Relaxed structures from a DFT study of SiH2 adsorbed on a free monolayer of MoS2

They can include metastable forms and reference structures, such as a clean host or a free molecule. Learned potentials proposed many of the starting structures, and made any amorphous part.

A slab (H2Mo16S32Si), relaxed in r2SCAN+rVV10 with the first atom held:
51
Lattice="12.6927 0 0 -6.3464 10.9922 0 0 0 20" pbc="T T F"
S 1.587 0.916 5
S 4.757 0.916 4.979
S 7.928 0.916 4.977
S 11.095 0.915 4.97
S -0.005 3.675 4.97
S 3.17 3.669 4.98
S 6.341 3.666 4.976
S 9.516 3.667 4.975
S -1.589 6.417 4.977
S 1.582 6.415 4.983
S 4.754 6.416 4.979
S 7.929 6.416 4.976
S -3.174 9.163 4.978
S -0.007 9.165 4.985
S 3.169 9.163 4.983
S 6.341 9.161 4.98
Mo -0.025 1.847 6.519
Mo 3.19 1.84 6.543
Mo 6.343 1.833 6.531
Mo 9.514 1.833 6.531
Mo -1.59 4.585 6.531
Mo 1.581 4.58 6.536
Mo 4.756 4.585 6.533
Mo 7.929 4.583 6.53
Mo -3.175 7.331 6.531
Mo -0.005 7.331 6.537
Mo 3.17 7.331 6.537
Mo 6.341 7.33 6.534
Mo -4.758 10.058 6.543
Mo -1.594 10.081 6.543
Mo 1.582 10.08 6.537
Mo 4.757 10.082 6.536
S 1.59 0.915 8.075
S 4.764 0.922 8.099
S 7.93 0.921 8.09
S 11.101 0.925 8.088
S -0.01 3.665 8.088
S 3.175 3.674 8.093
S 6.345 3.667 8.087
S 9.515 3.667 8.085
S -1.592 6.413 8.09
S 1.582 6.413 8.092
S 4.757 6.414 8.091
S 7.93 6.412 8.087
S -3.176 9.154 8.099
S -0.003 9.163 8.095
S 3.171 9.165 8.092
S 6.339 9.154 8.094
Si 1.949 0.716 10.293
H 0.537 0.207 10.495
H 1.668 2.191 10.491

A slab (H2Mo16S32Si), relaxed in r2SCAN+rVV10 with the first atom held:
51
Lattice="12.6927 0 0 -6.3464 10.9922 0 0 0 20" pbc="T T F"
S 1.587 0.916 5
S 4.772 0.916 4.971
S 7.939 0.916 4.978
S 11.109 0.916 4.98
S 0.004 3.669 4.981
S 3.179 3.675 4.97
S 6.351 3.667 4.976
S 9.525 3.667 4.978
S -1.58 6.417 4.98
S 1.591 6.415 4.984
S 4.762 6.418 4.978
S 7.938 6.417 4.978
S -3.167 9.161 4.981
S 0.005 9.163 4.984
S 3.181 9.165 4.987
S 6.348 9.163 4.98
Mo -0.015 1.841 6.544
Mo 3.199 1.847 6.519
Mo 6.352 1.833 6.532
Mo 9.523 1.833 6.532
Mo -1.582 4.585 6.534
Mo 1.593 4.58 6.537
Mo 4.764 4.585 6.532
Mo 7.937 4.583 6.531
Mo -3.167 7.33 6.535
Mo 0.004 7.331 6.539
Mo 3.179 7.331 6.539
Mo 6.348 7.331 6.532
Mo -4.76 10.059 6.544
Mo -1.584 10.082 6.537
Mo 1.592 10.08 6.539
Mo 4.768 10.081 6.544
S 1.585 0.915 8.075
S 4.766 0.925 8.089
S 7.936 0.921 8.091
S 11.103 0.922 8.1
S -0.002 3.674 8.094
S 3.184 3.665 8.089
S 6.352 3.667 8.086
S 9.521 3.668 8.088
S -1.583 6.414 8.092
S 1.592 6.413 8.093
S 4.766 6.413 8.091
S 7.937 6.412 8.088
S -3.166 9.155 8.095
S 0.003 9.165 8.093
S 3.177 9.163 8.097
S 6.35 9.155 8.1
Si 1.242 0.713 10.295
H 2.665 0.234 10.491
H 1.492 2.194 10.489
